Relaxed structures: Fm-3m Pt(111) on Fddd TiSi2(111)

10 cells of Pt(111) on 3 of TiSi2(111), with [21-3] along [2-1-1]; the film is strained by +3.8% and −3.0% in the plane and −0.4% along its normal. The learned potential PET-MAD placed the film on the substrate, for up to three pairs of terminations. DFT then relaxed up to 6 Å on each side of the interface, with the rest of the substrate held and the rest of the film rigid, and the same atoms of each slab alone.

The interface (Pt60Si48Ti24), relaxed in r2SCAN+rVV10:
132
Lattice="5.956 4.729 0 -8.3134 4.729 0 0 0 40.32" pbc="T T F"
Si -5.919 3.969 6.809
Si -1.162 3.969 6.809
Si 3.594 3.969 6.809
Si 0.135 2.034 7.387
Si -3.422 6.763 7.387
Si 1.334 6.763 7.387
Ti -3.495 4.309 7.732
Ti 1.262 4.309 7.732
Ti -2.295 9.039 7.732
Ti -2.32 1.538 8.532
Ti -5.877 6.267 8.532
Ti -1.121 6.267 8.532
Si -5.832 3.755 9.143
Si -1.075 3.755 9.143
Si 3.681 3.755 9.143
Si 0.089 0.939 9.874
Si -3.468 5.668 9.874
Si 1.288 5.668 9.874
Si -3.538 3.168 10.146
Si 1.218 3.168 10.146
Si -2.339 7.897 10.146
Si -5.939 5.144 11.12
Si -1.183 5.144 11.12
Si 3.574 5.144 11.12
Ti -1.125 2.582 11.43
Ti -4.682 7.311 11.43
Ti 0.074 7.311 11.43
Ti -3.515 4.511 12.336
Ti 1.241 4.511 12.336
Ti -2.316 9.24 12.336
Si -3.495 1.989 12.661
Si 1.262 1.989 12.661
Si -2.295 6.718 12.661
Si -5.873 3.903 13.59
Si -1.116 3.903 13.59
Si 3.64 3.903 13.59
Si -1.179 1.402 13.87
Si -4.736 6.131 13.87
Si 0.021 6.131 13.87
Si -3.557 3.315 14.8
Si 1.2 3.315 14.8
Si -2.357 8.044 14.8
Ti -7.093 5.522 15.124
Ti -2.337 5.522 15.124
Ti 2.42 5.522 15.124
Ti -1.163 2.721 16.052
Ti -4.718 7.435 16.056
Ti 0.033 7.45 16.054
Si 0.067 4.915 16.345
Si -4.68 4.9 16.387
Si 4.824 4.912 16.366
Si -3.505 2.142 17.293
Si 1.239 2.125 17.306
Si -2.316 6.859 17.302
Si 2.375 4.332 17.54
Si -7.129 4.346 17.604
Si -2.389 4.35 17.606
Si -1.161 1.554 18.405
Si -4.76 6.264 18.434
Si -0.019 6.28 18.352
Ti -4.734 3.724 18.935
Ti 0.047 3.777 18.91
Ti -3.527 8.455 18.876
Ti 2.423 5.641 19.643
Ti -7.132 5.651 19.771
Ti -2.336 5.676 19.795
Si 2.307 3.185 20.141
Si -2.292 3.125 20.188
Si -1.246 7.937 20.202
Si -1.219 0.887 20.649
Si 0.19 5.893 20.606
Si -4.697 5.709 20.713
Pt -5.636 4.075 21.96
Pt 3.233 4.44 22.05
Pt -2.848 4.402 22.144
Pt 1.922 6.723 22.074
Pt 1.708 1.983 22.201
Pt -2.295 9.204 22.209
Pt 0.48 4.349 22.283
Pt -1.213 6.538 22.288
Pt -1.176 2.322 22.379
Pt -3.828 6.902 22.388
Pt -6.746 5.223 24.538
Pt 1.811 5.248 24.541
Pt 4.641 5.236 24.547
Pt 0.447 7.572 24.457
Pt -2.683 2.865 24.554
Pt 0.283 2.858 24.611
Pt 3.105 2.9 24.575
Pt -3.971 5.216 24.552
Pt -1.105 5.175 24.595
Pt -2.34 7.614 24.601
Pt 0.089 1.249 26.825
Pt -4.088 3.613 26.789
Pt -1.227 3.604 26.828
Pt 1.652 3.632 26.825
Pt 4.507 3.623 26.829
Pt -5.374 5.989 26.818
Pt -2.524 5.979 26.824
Pt 0.335 5.989 26.796
Pt 3.193 5.984 26.816
Pt -0.945 8.352 26.82
Pt -1.352 2.017 29.049
Pt 1.502 2.017 29.049
Pt -5.508 4.381 29.049
Pt -2.654 4.381 29.049
Pt 0.199 4.381 29.049
Pt 3.053 4.381 29.049
Pt -3.957 6.746 29.049
Pt -1.103 6.746 29.049
Pt 1.751 6.746 29.049
Pt -2.406 9.111 29.049
Pt -2.747 2.79 31.284
Pt 0.107 2.79 31.284
Pt 2.961 2.79 31.284
Pt -6.903 5.155 31.284
Pt -4.049 5.155 31.284
Pt -1.195 5.155 31.284
Pt 1.658 5.155 31.284
Pt 4.512 5.155 31.284
Pt -2.498 7.519 31.284
Pt 0.356 7.519 31.284
Pt 0.022 1.205 33.56
Pt -4.135 3.57 33.56
Pt -1.281 3.57 33.56
Pt 1.573 3.57 33.56
Pt 4.427 3.57 33.56
Pt -5.438 5.934 33.56
Pt -2.584 5.934 33.56
Pt 0.27 5.934 33.56
Pt 3.124 5.934 33.56
Pt -1.033 8.299 33.56

The strained slab of Fm-3m Pt(111) alone (Pt60), relaxed in r2SCAN+rVV10:
60
Lattice="5.956 4.729 0 -8.3134 4.729 0 0 0 25.6" pbc="T T F"
Pt -1.141 2.103 7.211
Pt 1.714 2.104 7.211
Pt -5.297 4.468 7.211
Pt -2.442 4.469 7.21
Pt 0.41 4.468 7.211
Pt 3.264 4.468 7.211
Pt -3.746 6.833 7.211
Pt -0.892 6.833 7.21
Pt 1.962 6.834 7.211
Pt -2.194 9.198 7.211
Pt -2.574 2.847 9.466
Pt 0.281 2.847 9.466
Pt 3.135 2.847 9.467
Pt -6.73 5.211 9.466
Pt -3.876 5.211 9.466
Pt -1.023 5.211 9.467
Pt 1.831 5.212 9.466
Pt 4.686 5.212 9.466
Pt -2.326 7.576 9.466
Pt 0.528 7.576 9.466
Pt 0.155 1.252 11.691
Pt -4.002 3.616 11.691
Pt -1.148 3.616 11.691
Pt 1.706 3.617 11.691
Pt -5.305 5.981 11.691
Pt -2.451 5.981 11.691
Pt 0.403 5.981 11.691
Pt 3.257 5.981 11.691
Pt -3.753 8.346 11.691
Pt -0.9 8.345 11.691
Pt -1.256 2.027 13.915
Pt 1.597 2.027 13.915
Pt -5.413 4.392 13.915
Pt -2.559 4.392 13.915
Pt 0.295 4.392 13.915
Pt 3.148 4.392 13.915
Pt -3.862 6.756 13.915
Pt -1.008 6.756 13.915
Pt 1.846 6.756 13.915
Pt -2.311 9.121 13.915
Pt -2.651 2.8 16.151
Pt 0.203 2.8 16.151
Pt 3.056 2.8 16.151
Pt -6.808 5.165 16.151
Pt -3.954 5.165 16.151
Pt -1.1 5.165 16.151
Pt 1.754 5.165 16.151
Pt 4.607 5.165 16.151
Pt -2.403 7.529 16.151
Pt 0.451 7.529 16.151
Pt 0.117 1.216 18.427
Pt -4.04 3.58 18.427
Pt -1.186 3.58 18.427
Pt 1.668 3.58 18.427
Pt -5.342 5.945 18.427
Pt -2.489 5.945 18.427
Pt 0.365 5.945 18.427
Pt 3.219 5.945 18.427
Pt -3.791 8.309 18.427
Pt -0.937 8.309 18.427
